Relaxed structures: SrFe2In3

In SrFe2In3, one Fe atom in 8 was replaced by Cu or Ru. All runs used one cell of 24 atoms, in which the atoms and the lattice relaxed.

SrFe2In3 (Cmcm), spin-polarized, not the ground state, relaxed in r2SCAN+rVV10:
{"group": "Cmcm", "cell": {"a": 10.908, "b": 9.077, "c": 5.437}, "sites": [["Fe", "8e", 0.2177, 0.5, 0], ["In", "4c", 0, 0.4525, 0.75], ["In", "8g", 0.1945, 0.2299, 0.75], ["Sr", "4c", 0, 0.1528, 0.25]]}

Cu substituting for Fe in SrFe2In3 (Cmcm), 1 in 8, spin-polarized, not the ground state, relaxed in r2SCAN:
24
Lattice="5.5472 4.5299 5.4824 -5.5472 4.5299 5.4824 5.5472 -4.5015 5.4596" pbc="T T T"
In 3.394 -2.478 4.095
In -2.095 2.016 4.084
In 2.151 2.079 4.115
Fe 3.189 0.014 5.471
Cu -2.371 4.53 5.482
Fe 2.327 4.53 5.482
Sr 5.578 -2.984 6.814
In 5.536 0.522 6.835
In 3.394 2.507 6.847
Sr 0.036 1.474 6.873
In -0.041 5.011 6.862
Fe 3.137 0.034 8.086
Fe 7.875 0.042 8.19
Fe 2.327 4.516 8.234
Fe -2.41 4.524 8.339
In 5.506 -0.453 9.562
In 2.193 2.058 9.602
Sr 5.584 3.084 9.552
In -0.011 4.037 9.589
Sr 0.031 7.542 9.61
Fe 2.347 4.544 10.953
In 3.452 2.542 12.34
In 7.698 2.479 12.31
In 2.193 7.03 12.305

Cu substituting for Fe in SrFe2In3 (Cmcm), 1 in 8, spin-polarized, not the ground state, relaxed in PBEsol:
24
Lattice="5.3807 4.3965 5.4352 -5.3807 4.3965 5.4352 5.3807 -4.3855 5.4263" pbc="T T T"
In -2.038 1.956 4.05
In 3.298 -2.424 4.086
In 2.06 2.012 4.082
Fe 3.097 0.006 5.431
Cu -2.337 4.397 5.435
Fe 2.228 4.397 5.435
Sr 5.385 -2.985 6.772
In 5.394 0.41 6.78
Sr 0.025 1.344 6.809
In 3.298 2.435 6.776
In -0.034 4.756 6.813
Fe 3.066 0.014 8.032
Fe 7.675 0.011 8.147
Fe 2.294 4.396 8.15
Fe -2.315 4.393 8.265
In 5.347 -0.348 9.484
In 2.117 1.993 9.487
Sr 5.405 3.063 9.488
In 0.014 3.998 9.517
Sr 0.005 7.393 9.524
Fe 2.301 4.402 10.866
In 7.441 2.395 12.215
In 3.343 2.451 12.247
In 2.117 6.811 12.245

Cu substituting for Fe in SrFe2In3 (Cmcm), 1 in 8, spin-polarized, not the ground state, relaxed in r2SCAN+rVV10:
24
Lattice="5.5013 4.5077 5.4592 -5.5013 4.5077 5.4592 5.5013 -4.4801 5.437" pbc="T T T"
In 3.374 -2.464 4.078
In -2.075 2.013 4.068
In 2.122 2.068 4.099
Fe 3.155 0.014 5.448
Cu -2.359 4.508 5.459
Fe 2.317 4.508 5.459
Sr 5.526 -2.986 6.787
In 5.494 0.508 6.806
Sr 0.031 1.455 6.842
In 3.374 2.492 6.818
In -0.038 4.971 6.834
Fe 3.106 0.031 8.057
Fe 7.825 0.039 8.156
Fe 2.323 4.496 8.2
Fe -2.395 4.504 8.298
In 5.464 -0.436 9.522
Sr 5.533 3.08 9.513
In -0.008 4.027 9.55
In 2.166 2.046 9.559
Sr 0.024 7.521 9.568
Fe 2.339 4.521 10.907
In 3.426 2.522 12.287
In 7.623 2.467 12.256
In 2.166 6.997 12.255

Cu substituting for Fe in SrFe2In3 (Cmcm), 1 in 8, spin-polarized, not the ground state, relaxed in HSE06:
24
Lattice="5.5888 4.6148 5.4956 -5.5888 4.6148 5.4956 5.5888 -4.6215 5.5022" pbc="T T T"
In -2.067 2.053 4.136
In 2.162 2.154 4.094
In 3.454 -2.521 4.166
Fe 3.178 -0.003 5.499
Cu -2.453 4.615 5.496
Fe 2.404 4.615 5.496
In 3.454 2.514 6.831
Sr 5.638 -3.079 6.851
In 5.571 0.535 6.879
Sr 0.008 1.499 6.926
In -0.037 5.126 6.874
Fe 3.085 -0.024 8.18
Fe 7.96 0.028 8.229
Fe -2.504 4.632 8.313
Fe 2.371 4.58 8.265
In 5.552 -0.518 9.619
In 2.187 2.076 9.619
Sr 5.597 3.11 9.568
In -0.018 4.074 9.614
Sr 0.05 7.687 9.643
Fe 2.425 4.611 10.995
In 7.75 2.454 12.399
In 3.522 2.555 12.358
In 2.187 7.147 12.37

Ru substituting for Fe in SrFe2In3 (Cmcm), 1 in 8, spin-polarized, not the ground state, relaxed in r2SCAN:
24
Lattice="5.545 4.5223 5.4709 -5.545 4.5223 5.4709 5.545 -4.5136 5.4639" pbc="T T T"
In 3.359 -2.446 4.105
In 2.115 2.037 4.107
In -2.17 2.08 4.117
Fe 3.217 0.004 5.467
Ru -2.309 4.522 5.471
Fe 2.412 4.522 5.471
Sr 5.545 -3.056 6.814
In 5.567 0.46 6.831
Sr -0.047 1.506 6.835
In 3.359 2.455 6.83
In 0.025 4.985 6.841
Fe 3.191 0.014 8.148
Fe 7.939 0.006 8.158
Fe 2.394 4.525 8.248
Fe -2.354 4.517 8.258
In 5.57 -0.454 9.564
In 2.131 2.021 9.571
Sr 5.497 3.024 9.57
In 0.022 4.071 9.574
Sr 0 7.587 9.592
Fe 2.364 4.527 10.938
In 3.375 2.451 12.289
In 7.66 2.494 12.299
In 2.131 7.032 12.306

Ru substituting for Fe in SrFe2In3 (Cmcm), 1 in 8, spin-polarized, not the ground state, relaxed in PBEsol:
24
Lattice="5.3492 4.4036 5.457 -5.3492 4.4036 5.457 5.3492 -4.4125 5.4642" pbc="T T T"
In 3.28 -2.415 4.109
In -2.076 1.996 4.086
In 2.089 2.013 4.107
Fe 3.058 -0.004 5.461
Ru -2.305 4.404 5.457
Fe 2.294 4.404 5.457
Sr 5.383 -3.096 6.83
In 5.35 0.315 6.823
Sr -0.015 1.369 6.803
In 3.28 2.406 6.812
In 0.005 4.756 6.83
Fe 3.035 0.004 8.128
Fe 7.643 -0.005 8.186
Fe 2.294 4.399 8.192
Fe -2.314 4.39 8.25
In 5.354 -0.361 9.548
In 2.055 2.009 9.53
Sr 0.034 7.49 9.548
Sr 5.334 3.025 9.576
In 0 4.08 9.555
Fe 2.296 4.399 10.918
In 3.273 2.398 12.292
In 7.439 2.382 12.272
In 2.054 6.789 12.305

Ru substituting for Fe in SrFe2In3 (Cmcm), 1 in 8, spin-polarized, not the ground state, relaxed in r2SCAN+rVV10:
24
Lattice="5.4942 4.5031 5.4511 -5.4942 4.5031 5.4511 5.4942 -4.4956 5.4449" pbc="T T T"
In 3.341 -2.437 4.09
In 2.093 2.034 4.092
In -2.138 2.069 4.101
Fe 3.17 0.004 5.448
Ru -2.309 4.503 5.451
Fe 2.398 4.503 5.451
Sr 5.502 -3.063 6.792
In 5.512 0.44 6.807
Sr -0.04 1.485 6.809
In 3.341 2.445 6.806
In 0.022 4.948 6.817
Fe 3.145 0.014 8.12
Fe 7.873 0.006 8.132
Fe -2.35 4.497 8.227
Fe 2.379 4.505 8.215
In 5.516 -0.438 9.53
In 2.104 2.021 9.535
Sr 5.454 3.026 9.538
In 0.017 4.071 9.54
Sr 0.008 7.573 9.555
Fe 2.351 4.507 10.899
In 3.356 2.442 12.246
In 7.587 2.477 12.255
In 2.104 6.993 12.263

Ru substituting for Fe in SrFe2In3 (Cmcm), 1 in 8, spin-polarized, not the ground state, relaxed in HSE06:
24
Lattice="5.5358 4.6486 5.5975 -5.5358 4.6486 5.5975 5.5358 -4.555 5.5203" pbc="T T T"
In 3.416 -2.461 4.149
In -2.17 2.2 4.245
In 2.112 2.155 4.158
Fe 3.134 0.047 5.559
Ru -2.286 4.649 5.598
Fe 2.508 4.649 5.598
Sr 5.548 -3.132 6.931
In 5.544 0.542 6.944
Sr -0.044 1.587 6.945
In 3.416 2.555 6.969
In 0.018 5.118 6.988
Fe 3.115 0.082 8.334
Fe 7.977 0.064 8.274
Fe -2.42 4.661 8.381
Fe 2.441 4.679 8.441
In 5.554 -0.375 9.727
In 2.087 2.114 9.757
Sr 5.492 3.155 9.771
In 0.008 4.2 9.772
Sr 0.012 7.875 9.784
Fe 2.332 4.695 11.156
In 3.366 2.542 12.47
In 7.648 2.587 12.557
In 2.087 7.277 12.556
